Relaxed point defects in Ba5Sn4O13 (I4/mmm)

Each is one defect in a periodic cell, named by the atoms that it adds and removes. Nearby atoms may have rearranged, and its site needn't be the most stable one. Unless it was free, the lattice is the bulk crystal's, which may come from another functional.

O in place of one Sn atom (Ba25O66Sn19, charge -2), loosely relaxed in r2SCAN:
110
Lattice="8.2803 -4.1401 0 4.1401 8.2803 0 2.0701 -2.0701 19.0466" pbc="T T T"
O 4.124 -0.001 0.004
Ba 1.905 2 0.025
O 4.179 4.162 0.009
Ba 10.463 2.254 0.061
Ba 6.388 -2.222 0.151
O 2.007 -0.121 1.754
O 4.372 6.285 1.825
O 10.446 0.251 2.047
O 4.03 -2.076 2.083
O 8.392 -1.871 2.063
Sn 4.183 -0.061 2.067
O 6.193 0.016 2.094
Sn 8.324 0.08 2.065
O 3.983 2.007 2.066
O 8.186 2.071 2.053
O 6.181 4.039 2.087
Sn 4.155 4.057 2.067
Sn 8.218 4.141 2.065
O 10.177 4.125 2.061
O 4.951 7.563 2.409
Ba 6.377 -2.227 3.974
Ba 10.462 2.246 4.033
O 4 -0.003 4.118
Ba 1.898 1.963 4.054
Ba 6.222 2.036 4.136
O 4.158 4.209 4.119
O 8.307 0.061 4.162
O 8.22 4.125 4.18
Ba 6.223 6.176 4.234
O 8.239 -4.102 4.391
O 6.199 0.005 6.149
O 4.124 -2.071 6.217
Sn 4.145 -0.006 6.199
Sn 8.285 0.017 6.205
O 10.349 -0.013 6.21
O 4.14 2.065 6.158
O 8.265 2.078 6.226
Sn 4.114 4.123 6.208
O 6.186 4.128 6.22
Sn 8.269 4.137 6.235
Sn 8.276 -4.141 6.333
O 8.277 -2.033 6.305
O 2.095 -0.013 6.314
O 10.312 4.137 6.325
O 4.137 6.174 6.303
Ba 10.367 -2.056 8.124
Ba 6.192 -2.033 8.12
Ba 10.318 2.044 8.135
Ba 6.201 2.065 8.126
Ba 6.217 6.184 8.148
O 4.193 0.016 8.284
O 8.258 0.045 8.287
O 4.122 4.081 8.295
O 8.22 4.151 8.309
O 8.28 -4.147 8.358
O 6.203 -2.071 10.784
O 10.346 -2.067 10.785
O 6.197 2.087 10.783
O 10.35 2.082 10.785
O 6.208 6.217 10.787
Ba 8.267 -4.132 10.945
Ba 4.139 0.011 10.922
Ba 8.27 0.01 10.915
Ba 4.135 4.142 10.926
Ba 8.281 4.138 10.924
Sn 6.206 -2.06 12.844
O 8.279 -2.058 12.847
Sn 10.347 -2.06 12.845
O 6.204 0.005 12.827
O 10.344 0.01 12.836
O 4.134 2.079 12.848
Sn 6.203 2.074 12.841
O 8.271 2.075 12.84
Sn 10.343 2.077 12.841
Sn 6.206 6.218 12.838
O 10.35 -4.132 12.866
O 4.135 -2.063 12.857
O 12.417 2.077 12.865
O 6.205 4.147 12.865
O 10.344 4.149 12.864
O 6.234 -2.041 14.894
O 10.349 -2.026 14.895
Ba 4.146 0.015 14.945
Ba 8.273 0.009 14.938
Ba 12.408 -0.002 14.945
O 6.197 2.032 14.891
O 10.314 2.071 14.887
Ba 8.284 4.135 14.927
O 6.211 6.217 14.881
Ba 8.268 -4.118 14.957
O 10.347 -4.091 16.87
O 4.176 -2.064 16.876
O 10.331 0.015 16.934
O 8.263 2.062 16.923
O 12.382 2.077 16.871
O 6.214 4.11 16.871
O 10.342 4.149 16.918
Sn 6.208 6.22 16.902
Sn 6.223 -2.069 16.982
O 8.274 -2.044 16.95
Sn 10.354 -2.044 16.978
O 6.213 0.004 16.981
O 4.141 2.076 16.952
Sn 6.19 2.062 16.98
Sn 10.339 2.079 16.964
O 2.057 -2.045 18.837
Ba 8.271 4.16 18.917
O 10.337 -2.015 19.01
Ba 8.286 -0.028 19.018
O 10.274 2.079 19.003

O in place of one Sn atom (Ba25O66Sn19, charge -4), loosely relaxed in r2SCAN:
110
Lattice="8.2803 -4.1401 0 4.1401 8.2803 0 2.0701 -2.0701 19.0466" pbc="T T T"
Ba 6.199 -2.062 0.019
Ba 2.081 2.071 0.018
Ba 6.206 2.066 0.007
Ba 10.333 2.06 0.02
Ba 6.215 6.193 0.017
O 4.137 -2.075 1.924
O 8.277 -2.049 1.9
O 2.097 -0.005 1.923
O 6.216 0.011 1.932
O 6.198 4.12 1.929
O 10.317 4.136 1.928
O 4.137 6.179 1.908
Sn 8.278 -4.145 1.974
Sn 8.288 0.007 2.044
O 10.346 -0.005 1.954
O 4.149 2.056 1.963
O 8.265 2.075 1.969
Sn 4.125 4.124 2.043
Sn 4.155 -0.019 2.051
Sn 8.261 4.149 2.052
O 8.279 -4.142 3.917
O 4.189 -0.031 4.066
O 8.241 -0.001 4.052
Ba 6.206 2.065 4.089
O 4.174 4.125 4.052
O 8.219 4.166 4.066
Ba 6.331 -2.229 4.244
Ba 1.923 1.921 4.244
Ba 10.491 2.212 4.243
Ba 6.084 6.361 4.24
O 6.197 0.009 6.136
O 10.347 -0.003 6.099
O 8.196 2.039 6.092
O 4.216 2.092 6.097
O 6.215 4.122 6.136
O 4.137 6.083 6.15
O 4.134 -2.074 6.219
O 8.28 -1.95 6.155
O 2.229 0.047 6.158
Sn 4.191 -0.021 6.217
Sn 8.265 0.011 6.172
Sn 4.149 4.12 6.172
O 10.182 4.086 6.156
Sn 8.22 4.153 6.216
Ba 6.447 -2.33 7.993
Ba 10.403 -2.035 7.975
Ba 10.297 2.029 7.971
Ba 5.964 6.462 7.992
Ba 6.202 2.065 8.099
O 4.233 0.077 8.303
O 8.273 0.089 8.28
O 8.177 4.047 8.303
O 4.14 4.052 8.279
O 8.8 -3.63 8.766
O 11.904 3.632 8.756
O 6.196 -2.075 10.812
O 10.407 -1.994 10.83
Ba 4.12 -0.014 10.836
O 10.293 1.988 10.831
O 6.203 2.064 10.793
Ba 8.291 4.152 10.837
O 6.212 6.211 10.81
Ba 8.283 -0.041 10.854
Ba 4.13 4.171 10.85
Ba 8.274 -4.146 11.122
Sn 6.195 -2.063 12.844
Sn 6.206 2.068 12.831
Sn 6.217 6.198 12.843
O 10.374 -4.14 12.924
O 4.136 -2.073 12.899
O 8.278 -2.051 12.929
Sn 10.368 -2.058 12.85
O 6.195 0 12.886
O 12.415 2.044 12.936
O 4.151 2.078 12.91
O 8.261 2.055 12.896
Sn 10.325 2.052 12.851
O 6.217 4.135 12.88
O 10.316 4.133 12.924
O 10.347 -0.003 12.959
Ba 8.276 -4.141 14.947
O 6.201 -2.072 14.911
O 10.354 -2.094 14.915
Ba 4.138 0.001 14.921
Ba 8.272 -0.004 14.922
Ba 12.421 -0.003 14.925
O 6.213 2.074 14.909
O 10.33 2.086 14.916
Ba 8.276 4.131 14.92
O 6.215 6.2 14.91
O 4.136 -2.077 16.943
O 8.28 -2.078 16.93
O 6.208 -0.006 16.925
O 10.347 -0.002 16.914
O 4.138 2.064 16.929
O 8.273 2.071 16.944
O 12.418 2.071 16.932
O 6.203 4.137 16.947
O 10.349 4.138 16.941
O 10.348 -4.147 16.95
Sn 6.207 -2.073 16.966
Sn 10.352 -2.072 16.965
Sn 6.206 2.065 16.963
Sn 10.343 2.065 16.966
Sn 6.209 6.203 16.958
O 6.222 -2.065 18.989
O 10.358 -2.038 18.987
O 6.192 2.037 18.988
O 10.34 2.054 18.988
O 6.203 6.2 18.981

O in place of one Sn atom (Ba25O66Sn19, charge -1, atomic moments summing to 0.9 μB), loosely relaxed in r2SCAN:
110
Lattice="8.2803 -4.1401 0 4.1401 8.2803 0 2.0701 -2.0701 19.0466" pbc="T T T"
O 4.039 -0.006 0.038
Ba 1.918 1.997 0.009
Ba 10.421 2.223 0.038
O 4.166 4.207 0.036
Ba 6.395 -2.24 0.128
O 1.825 -0.163 2.016
O 4.373 6.475 2.039
O 4.004 -2.052 2.063
O 8.423 -1.886 2.06
Sn 4.267 -0.064 2.067
O 6.242 0.003 2.064
Sn 8.343 0.068 2.066
O 10.457 0.26 2.058
O 3.97 1.959 2.063
O 8.181 2.072 2.062
Sn 4.135 3.972 2.065
O 6.153 4.107 2.063
Sn 8.221 4.142 2.066
O 10.184 4.137 2.06
O 4.616 7.829 2.117
Ba 6.398 -2.24 3.987
O 4.027 -0.005 4.091
Ba 1.919 1.998 4.102
Ba 10.423 2.222 4.073
O 4.164 4.215 4.091
O 8.312 0.061 4.157
Ba 6.243 2.045 4.158
O 8.205 4.14 4.161
Ba 6.203 6.222 4.211
O 8.31 -4.156 4.345
O 6.209 0.013 6.139
O 4.149 2.065 6.136
O 4.13 -2.062 6.194
Sn 4.157 -0.005 6.198
Sn 8.291 0.017 6.203
O 10.357 -0.011 6.193
O 8.274 2.087 6.207
Sn 4.122 4.126 6.207
O 6.189 4.139 6.2
Sn 8.271 4.153 6.218
Sn 8.287 -4.146 6.305
O 8.286 -2.043 6.259
O 2.106 -0.008 6.291
O 10.327 4.144 6.26
O 4.141 6.175 6.285
Ba 10.374 -2.062 8.138
Ba 6.202 -2.044 8.12
Ba 6.207 2.075 8.137
Ba 10.329 2.057 8.136
Ba 6.223 6.188 8.155
O 8.277 -4.141 8.327
O 4.207 0.017 8.272
O 8.272 0.041 8.272
O 4.129 4.075 8.281
O 8.239 4.159 8.286
O 6.2 -2.074 10.784
O 10.353 -2.069 10.784
O 6.205 2.075 10.785
O 10.35 2.071 10.786
O 6.212 6.207 10.785
Ba 8.276 -4.134 10.932
Ba 4.138 0.005 10.914
Ba 8.277 -0.006 10.915
Ba 4.137 4.132 10.916
Ba 8.282 4.139 10.918
Sn 6.21 -2.068 12.843
O 8.28 -2.065 12.849
Sn 10.348 -2.069 12.841
O 6.206 -0.001 12.837
Sn 6.206 2.069 12.842
O 8.276 2.068 12.847
Sn 10.347 2.069 12.842
Sn 6.208 6.211 12.834
O 10.352 -4.14 12.866
O 4.139 -2.072 12.867
O 10.347 0.002 12.853
O 4.137 2.072 12.858
O 12.418 2.069 12.864
O 6.208 4.14 12.867
O 10.346 4.141 12.863
Ba 8.275 -4.125 14.946
O 6.248 -2.052 14.904
O 10.341 -2.044 14.903
Ba 4.148 0.002 14.932
Ba 8.276 0.001 14.925
Ba 12.407 -0.008 14.933
O 6.202 2.023 14.898
O 10.319 2.079 14.897
Ba 8.283 4.13 14.915
O 6.204 6.211 14.884
O 10.348 -4.107 16.907
O 4.175 -2.073 16.884
O 10.339 0.012 16.943
O 12.388 2.073 16.908
O 6.211 4.102 16.888
Sn 6.212 6.204 16.898
Sn 6.221 -2.075 16.987
O 8.271 -2.056 17.004
Sn 10.359 -2.052 16.975
O 6.217 -0.002 17.016
O 4.146 2.058 16.964
Sn 6.192 2.056 16.976
O 8.26 2.061 16.95
Sn 10.337 2.079 16.964
O 10.34 4.147 16.958
O 6.235 6.192 18.845
Ba 8.272 4.15 18.937
O 10.374 -2.004 19.015
Ba 8.313 -0.025 18.994
O 10.27 2.067 19.013

O in place of one Sn atom (Ba25O66Sn19, charge -3, atomic moments summing to 0.9 μB), loosely relaxed in r2SCAN:
110
Lattice="8.2803 -4.1401 0 4.1401 8.2803 0 2.0701 -2.0701 19.0466" pbc="T T T"
Ba 6.201 -2.061 0.016
Ba 2.082 2.07 0.016
Ba 6.206 2.067 0.002
Ba 10.334 2.063 0.016
Ba 6.214 6.192 0.014
O 8.276 -2.048 1.917
O 2.098 -0.006 1.928
O 10.317 4.137 1.932
O 4.138 6.179 1.917
Sn 8.278 -4.145 1.981
O 4.139 -2.075 1.956
O 6.215 0.01 1.964
O 10.347 -0.004 1.961
O 4.151 2.058 1.979
O 8.264 2.072 1.979
O 6.2 4.121 1.962
Sn 4.153 -0.018 2.059
Sn 8.29 0.006 2.052
Sn 4.124 4.125 2.05
Sn 8.263 4.147 2.059
O 8.278 -4.144 3.923
O 4.159 -0.012 4.082
O 8.249 -0.014 4.068
Ba 6.206 2.065 4.086
O 4.165 4.143 4.067
O 8.255 4.142 4.082
Ba 6.328 -2.235 4.228
Ba 1.921 1.929 4.237
Ba 10.493 2.202 4.239
Ba 6.086 6.365 4.227
O 6.193 -0.007 6.134
O 10.346 -0.006 6.115
O 8.199 2.032 6.118
O 4.214 2.097 6.117
O 6.22 4.135 6.135
O 4.136 -2.075 6.198
O 8.277 -1.97 6.196
Sn 4.179 -0.011 6.209
Sn 8.261 -0.002 6.172
O 2.209 0.051 6.206
Sn 4.153 4.131 6.172
Sn 8.233 4.141 6.209
O 10.203 4.081 6.206
O 4.136 6.101 6.193
Ba 6.339 -2.222 7.993
Ba 10.435 -1.997 7.979
Ba 10.26 1.988 7.979
Ba 6.073 6.354 7.991
Ba 6.205 2.064 8.097
O 4.261 0.035 8.304
O 8.266 0.086 8.286
O 4.147 4.045 8.286
O 8.152 4.093 8.304
O 8.76 -3.672 8.617
O 11.933 3.664 8.616
O 6.225 -2.09 10.805
O 10.355 -2.06 10.81
Ba 4.129 -0.01 10.848
O 6.207 2.066 10.79
O 10.335 2.051 10.81
Ba 8.285 4.146 10.848
O 6.186 6.227 10.803
Ba 8.279 -0.028 10.861
Ba 4.131 4.161 10.858
Ba 8.275 -4.141 11.142
Sn 6.195 -2.062 12.844
Sn 10.367 -2.061 12.846
Sn 6.206 2.068 12.827
Sn 10.327 2.056 12.847
Sn 6.217 6.197 12.842
O 10.355 -4.142 12.921
O 4.136 -2.072 12.876
O 8.28 -2.066 12.923
O 6.203 -0.002 12.876
O 10.347 -0.003 12.901
O 4.145 2.075 12.882
O 8.268 2.061 12.883
O 12.414 2.061 12.921
O 6.21 4.137 12.871
O 10.337 4.135 12.919
O 6.194 -2.07 14.908
O 10.36 -2.074 14.911
Ba 4.139 0.002 14.923
Ba 8.274 -0.004 14.923
Ba 12.419 -0.003 14.925
O 6.205 2.073 14.9
O 10.337 2.069 14.911
Ba 8.276 4.132 14.922
O 6.217 6.2 14.906
Ba 8.276 -4.142 14.963
O 10.348 -4.145 16.943
O 4.136 -2.076 16.947
O 8.279 -2.074 16.924
O 6.208 -0.004 16.924
O 10.347 -0.001 16.926
O 4.138 2.065 16.936
O 8.273 2.069 16.931
O 12.418 2.069 16.937
O 6.203 4.136 16.944
O 10.348 4.138 16.936
Sn 6.206 -2.071 16.968
Sn 10.351 -2.071 16.967
Sn 6.206 2.066 16.962
Sn 10.343 2.066 16.968
Sn 6.209 6.203 16.959
O 6.234 -2.071 18.997
O 10.349 -2.043 18.995
O 6.204 2.035 18.994
O 10.326 2.063 18.996
O 6.204 6.206 18.987

O in place of one Sn atom (Ba25O66Sn19, charge +1, atomic moments summing to 2.6 μB), loosely relaxed in r2SCAN:
110
Lattice="8.2803 -4.1401 0 4.1401 8.2803 0 2.0701 -2.0701 19.0466" pbc="T T T"
Sn 8.255 -4.13 1.981
O 8.262 -2.044 2.005
O 2.057 0.005 2.028
Sn 8.273 0.022 2.039
O 10.338 -0.005 2.045
O 8.251 2.08 2.046
Sn 4.117 4.132 2.039
Sn 8.259 4.151 2.046
O 10.323 4.15 2.041
O 4.116 6.205 2.046
O 4.132 -2.059 2.081
Sn 4.126 -0.008 2.068
O 6.186 0 2.119
O 4.125 2.054 2.059
O 6.19 4.151 2.053
O 8.323 -4.055 4.002
Ba 6.213 2.091 4.038
Ba 6.274 -2.15 4.12
O 8.298 -0.018 4.1
Ba 2.005 2.07 4.103
O 4.133 4.083 4.102
O 8.274 4.136 4.105
Ba 6.089 6.253 4.123
O 3.972 0.011 4.181
Ba 10.463 2.157 4.163
O 6.248 0.027 6.13
Sn 8.315 0.095 6.138
O 3.978 -2.02 6.164
Sn 4.257 -0.009 6.197
O 10.363 0.031 6.19
O 4.024 2.011 6.168
O 8.309 2.086 6.211
O 6.216 4.012 6.167
Sn 4.148 4.072 6.182
Sn 8.241 4.154 6.163
O 10.244 4.217 6.224
O 4.183 6.057 6.171
O 8.301 -1.901 6.396
O 1.757 0.015 6.502
O 8.72 -4.204 6.85
Ba 10.466 2.159 8.002
Ba 6.22 -2.117 8.081
Ba 6.221 6.069 8.145
Ba 10.422 -1.966 8.187
O 8.282 -0.08 8.227
O 4.164 -0.017 8.22
Ba 6.223 2.062 8.154
O 8.558 -4.154 8.253
O 4.185 4.033 8.274
O 8.265 4.16 8.251
O 6.246 -2.093 10.759
O 10.338 -2.08 10.789
O 6.226 2.06 10.773
O 10.383 2.087 10.75
O 6.196 6.214 10.776
Ba 4.14 -0.011 10.908
Ba 8.289 -0.002 10.942
Ba 4.149 4.14 10.942
Ba 8.307 4.13 10.928
Ba 8.298 -4.142 10.999
O 4.147 -2.069 12.834
Sn 6.213 -2.069 12.836
Sn 10.36 -2.07 12.849
O 6.217 -0.004 12.84
O 10.354 0 12.848
Sn 6.214 2.067 12.838
O 8.287 2.067 12.845
Sn 10.355 2.066 12.833
Sn 6.219 6.202 12.84
O 10.347 -4.144 12.856
O 8.285 -2.076 12.861
O 4.145 2.062 12.851
O 12.425 2.08 12.864
O 6.216 4.136 12.856
O 10.364 4.139 12.857
Ba 8.273 -4.139 14.94
O 6.198 -2.067 14.902
O 10.352 -2.066 14.907
Ba 4.141 0 14.929
Ba 8.277 0.001 14.93
Ba 12.419 0.001 14.932
O 6.209 2.064 14.903
O 10.346 2.067 14.901
Ba 8.282 4.137 14.929
O 6.219 6.209 14.9
O 10.342 -4.138 16.969
O 4.132 -2.07 16.978
Sn 6.201 -2.069 16.966
O 8.271 -2.067 16.965
Sn 10.342 -2.065 16.966
O 6.202 -0.001 16.97
O 10.343 0.004 16.971
O 4.132 2.073 16.973
Sn 6.203 2.07 16.964
O 8.272 2.069 16.968
Sn 10.341 2.072 16.963
O 12.414 2.073 16.966
O 6.203 4.141 16.968
O 10.342 4.142 16.964
Sn 6.203 6.21 16.951
Ba 8.256 -4.123 19.023
O 6.207 -2.076 19.039
O 10.318 -2.054 19.028
Ba 4.138 0.013 19.016
Ba 8.264 0.003 19.021
Ba 12.399 -0.003 19.028
O 6.201 2.063 19.028
O 10.334 2.086 19.03
O 14.475 2.07 19.007
Ba 8.272 4.129 19.025

Ba in place of one O atom (Ba26O64Sn20, charge +2), loosely relaxed in r2SCAN:
110
Lattice="8.2803 -4.1401 0 4.1401 8.2803 0 2.0701 -2.0701 19.0466" pbc="T T T"
O 0.017 0.002 0.014
Ba 6.225 6.21 0.004
O 4.153 -2.069 2.037
Sn 4.152 0.002 2.016
O 6.226 -0.007 2.023
Sn 8.297 0.006 2.008
O 10.368 0.006 2.027
O 4.155 2.067 2.018
O 8.299 2.079 2.029
Sn 4.159 4.134 2.019
Sn 8.299 4.146 2.042
O 10.367 4.144 2.041
Sn 8.286 -4.141 2.085
O 8.295 -2.072 2.059
O 2.068 -0.006 2.073
O 6.235 4.149 2.051
O 4.152 6.212 2.056
Ba 6.224 -2.068 4.038
O 8.296 0.034 4.043
Ba 2.057 2.052 4.045
Ba 6.241 2.079 4.016
Ba 10.389 2.068 4.039
O 4.147 -0.006 4.059
O 4.182 4.124 4.058
O 8.384 4.148 4.128
Ba 6.213 6.225 4.072
O 8.2 -4.155 4.199
O 8.217 -2.011 6.122
O 10.377 -0.124 6.056
Sn 4.126 0.038 6.093
Sn 8.293 0.015 6.059
O 6.211 0.137 6.059
O 4.163 2.074 6.114
Sn 4.208 4.092 6.091
O 6.266 4.129 6.141
O 4.176 -2.046 6.181
O 2.105 0.01 6.151
O 8.355 2.064 6.163
Sn 8.309 4.142 6.198
O 4.148 6.127 6.162
Sn 8.267 -4.139 6.319
O 10.3 4.134 6.573
Ba 6.193 -1.552 7.934
Ba 10.379 1.554 7.931
Ba 10.442 -2.083 8.047
Ba 6.211 2.131 8.09
Ba 6.279 6.164 8.056
O 8.296 0.002 8.18
O 4.144 0.073 8.209
O 4.166 4.055 8.205
O 8.111 4.154 8.347
Ba 10.341 4.14 9.449
O 6.244 -1.94 10.711
O 10.377 1.942 10.711
O 10.403 -2.078 10.822
O 6.166 2.053 10.838
Ba 4.201 0.011 10.941
Ba 8.294 0 10.936
Ba 4.102 4.124 10.943
O 6.204 6.222 10.859
Ba 8.717 -4.129 11.148
Ba 7.828 4.125 11.105
O 10.36 4.14 12.484
Sn 6.224 -2.1 12.82
Sn 10.353 2.098 12.822
O 4.149 -2.127 12.87
O 8.313 -2.1 12.854
Sn 10.398 -2.022 12.911
O 6.224 -0.039 12.89
O 10.363 0.033 12.878
Sn 6.185 2.017 12.915
O 4.148 2.062 12.905
O 8.272 2.089 12.85
O 12.43 2.137 12.883
O 2.176 0.006 12.963
O 6.103 4.13 12.961
Sn 6.221 6.205 12.96
O 6.23 -2.176 14.881
O 10.353 -2.045 14.935
O 6.229 2.047 14.936
O 10.35 2.17 14.883
Ba 8.3 -4.134 15.016
Ba 4.159 -0.018 14.99
Ba 8.292 0 14.962
Ba 12.423 0.017 14.992
Ba 8.28 4.13 15.006
O 6.223 6.208 14.969
O 6.226 -0.013 16.947
O 10.359 0.013 16.948
O 10.356 -4.138 16.975
O 4.154 -2.071 16.969
Sn 6.223 -2.077 16.972
O 8.291 -2.066 16.967
Sn 10.365 -2.064 16.984
O 4.153 2.068 16.972
Sn 6.221 2.064 16.988
O 8.292 2.066 16.962
Sn 10.358 2.078 16.978
O 12.43 2.071 16.974
O 6.228 4.137 16.977
O 10.362 4.14 16.991
Sn 6.224 6.209 17.025
Ba 8.289 -4.145 19.042
O 6.206 -2.069 19.02
O 10.365 -2.063 19.018
Ba 4.15 -0.008 19.041
Ba 8.298 0.004 19.025
Ba 12.434 0.012 19.04
O 6.237 2.066 19.023
O 10.363 2.068 19.028

Ba in place of one O atom (Ba26O64Sn20, charge +4), loosely relaxed in r2SCAN:
110
Lattice="8.2803 -4.1401 0 4.1401 8.2803 0 2.0701 -2.0701 19.0466" pbc="T T T"
Sn 8.289 -4.144 1.975
O 8.284 -2.072 2.034
Sn 4.136 0.01 2.004
Sn 8.286 -0.006 1.997
O 10.367 0.001 2.045
Sn 4.168 4.145 2.006
Sn 8.313 4.137 2.019
O 10.366 4.134 2.008
O 4.162 6.209 2.03
O 4.153 -2.069 2.059
O 2.067 0.001 2.054
O 6.207 0.001 2.082
O 4.157 2.079 2.086
O 8.297 2.066 2.086
O 6.251 4.147 2.106
O 8.192 -4.152 4.04
Ba 6.19 -2.023 3.971
Ba 10.351 2.023 3.967
Ba 2.091 2.095 3.98
Ba 6.243 2.084 4.025
Ba 6.253 6.177 4.009
O 8.303 -0.052 4.072
O 4.04 -0.029 4.098
O 4.17 4.208 4.088
O 8.465 4.163 4.163
Sn 8.248 -4.148 5.989
O 10.374 -0.113 6.075
Sn 4.092 0.039 6.104
Sn 8.29 -0.011 6.072
O 6.214 0.11 6.055
O 4.135 2.07 6.097
Sn 4.208 4.117 6.098
O 6.269 4.146 6.14
O 4.19 -2.054 6.198
O 8.392 2.078 6.158
Sn 8.355 4.141 6.201
O 8.255 -2.131 6.29
O 12.424 2.109 6.31
O 1.961 -0.015 6.366
O 10.491 4.137 6.742
Ba 6.156 -1.527 7.987
Ba 10.334 1.553 7.978
Ba 10.483 -2.043 8.091
Ba 6.218 2.132 8.082
Ba 6.307 6.108 8.098
O 8.279 -0.005 8.153
O 4.114 0.081 8.181
O 4.169 4.07 8.177
O 8.168 4.152 8.3
Ba 10.372 4.147 9.521
O 6.251 -1.945 10.708
O 10.374 1.951 10.705
O 10.392 -2.079 10.816
O 6.164 2.048 10.822
O 6.197 6.227 10.842
Ba 4.207 0.017 10.968
Ba 8.284 0.002 10.968
Ba 4.098 4.128 10.969
Ba 7.805 4.114 11.116
Ba 8.728 -4.123 11.185
O 10.354 4.141 12.449
O 4.146 -2.13 12.846
Sn 6.221 -2.103 12.831
O 8.268 2.095 12.838
Sn 10.351 2.105 12.83
O 8.313 -2.108 12.855
Sn 10.398 -2.01 12.921
O 6.222 -0.044 12.883
O 10.362 0.041 12.869
Sn 6.182 2.011 12.914
O 4.146 2.065 12.884
O 12.432 2.148 12.874
O 6.102 4.13 12.939
O 2.176 0.008 12.959
Sn 6.224 6.202 12.959
O 6.223 -2.187 14.878
O 10.362 -2.04 14.935
O 6.217 2.051 14.93
O 10.35 2.18 14.88
Ba 8.3 -4.132 15.027
Ba 4.159 -0.013 14.996
Ba 8.29 0.001 14.97
Ba 12.422 0.015 14.997
Ba 8.278 4.125 15.01
O 6.227 6.202 14.957
O 6.224 -0.013 16.944
O 10.358 0.013 16.95
O 10.355 -4.135 16.975
O 4.157 -2.072 16.97
Sn 6.221 -2.076 16.966
O 8.288 -2.063 16.967
Sn 10.361 -2.063 16.979
O 4.152 2.067 16.99
Sn 6.222 2.063 16.98
O 8.291 2.065 16.96
Sn 10.356 2.075 16.97
O 12.427 2.07 16.973
O 6.225 4.133 16.981
O 10.362 4.14 17.007
Sn 6.224 6.207 16.991
Ba 8.281 -4.139 19.007
O 2.09 -2.068 19.011
O 6.219 -2.051 19.024
O 10.345 -2.046 19.022
Ba 4.155 0.002 19.004
Ba 8.295 0.002 19.007
Ba 12.429 0 19.001
O 6.252 2.042 19.026
O 10.345 2.052 19.027
Ba 8.303 4.133 19.012

Ba in place of one O atom (Ba26O64Sn20, charge +3, atomic moments summing to 0.5 μB), loosely relaxed in r2SCAN:
110
Lattice="8.2803 -4.1401 0 4.1401 8.2803 0 2.0701 -2.0701 19.0466" pbc="T T T"
Sn 8.285 -4.143 2.02
O 4.151 -2.069 2.049
O 8.288 -2.073 2.047
Sn 4.143 0.006 2.012
Sn 8.29 0 2.004
O 10.365 0.002 2.041
Sn 4.161 4.14 2.016
Sn 8.303 4.142 2.033
O 10.365 4.139 2.024
O 4.155 6.211 2.043
O 2.066 -0.001 2.065
O 6.216 -0.002 2.055
O 4.153 2.073 2.058
O 8.297 2.073 2.064
O 6.24 4.148 2.082
Ba 6.2 -2.041 3.999
Ba 10.363 2.041 3.998
Ba 2.076 2.075 4.01
Ba 6.24 2.083 4.023
Ba 6.236 6.198 4.036
O 8.19 -4.154 4.114
O 4.093 -0.016 4.078
O 8.295 -0.017 4.061
O 4.174 4.172 4.077
O 8.421 4.157 4.145
Sn 8.253 -4.146 6.12
O 10.371 -0.121 6.069
Sn 4.102 0.04 6.095
Sn 8.287 -0.001 6.065
O 6.209 0.12 6.059
O 4.145 2.072 6.105
Sn 4.205 4.107 6.094
O 6.264 4.143 6.144
O 8.23 -2.079 6.2
O 4.179 -2.047 6.19
O 2.029 -0.005 6.232
O 8.37 2.07 6.159
Sn 8.335 4.142 6.197
O 4.137 6.196 6.231
O 10.388 4.137 6.64
Ba 6.17 -1.537 7.968
Ba 10.35 1.552 7.959
Ba 10.441 -2.084 8.073
Ba 6.219 2.13 8.086
Ba 6.274 6.153 8.084
O 8.288 -0.007 8.16
O 4.121 0.077 8.188
O 4.161 4.059 8.185
O 8.147 4.163 8.311
Ba 10.357 4.146 9.503
O 6.244 -1.935 10.712
O 10.374 1.938 10.709
O 10.403 -2.071 10.823
O 6.169 2.053 10.829
Ba 8.29 -0.001 10.948
O 6.21 6.219 10.854
Ba 4.202 0.015 10.955
Ba 4.101 4.127 10.955
Ba 7.843 4.119 11.097
Ba 8.728 -4.126 11.167
O 10.364 4.14 12.472
Sn 6.227 -2.103 12.827
O 8.274 2.089 12.844
Sn 10.356 2.102 12.827
O 4.152 -2.129 12.861
O 8.317 -2.098 12.855
Sn 10.402 -2.016 12.919
O 6.224 -0.041 12.886
O 10.366 0.038 12.877
Sn 6.188 2.015 12.916
O 4.152 2.067 12.896
O 12.435 2.135 12.878
O 6.113 4.129 12.947
O 2.184 0.007 12.963
Sn 6.227 6.204 12.961
O 6.23 -2.181 14.882
O 10.36 -2.043 14.938
O 6.227 2.049 14.936
O 10.353 2.174 14.883
Ba 8.303 -4.132 15.018
Ba 4.162 -0.015 14.992
Ba 8.293 -0.001 14.967
Ba 12.426 0.016 14.994
Ba 8.284 4.126 15.007
O 6.226 6.204 14.963
O 6.228 -0.013 16.95
O 10.357 -4.137 16.979
O 4.158 -2.072 16.971
Sn 6.224 -2.076 16.97
O 8.291 -2.065 16.972
Sn 10.365 -2.064 16.983
O 10.36 0.012 16.952
O 4.154 2.067 16.985
Sn 6.223 2.063 16.986
O 8.293 2.066 16.965
Sn 10.358 2.077 16.975
O 12.429 2.071 16.976
O 6.228 4.134 16.983
O 10.364 4.14 17.003
Sn 6.226 6.208 17.006
Ba 8.284 -4.14 19.024
O 2.089 -2.068 19.032
O 6.213 -2.058 19.025
O 10.356 -2.053 19.023
Ba 4.155 -0.002 19.021
Ba 8.296 0.003 19.018
Ba 12.43 0.005 19.021
O 6.244 2.053 19.028
O 10.353 2.059 19.03
Ba 8.301 4.135 19.03
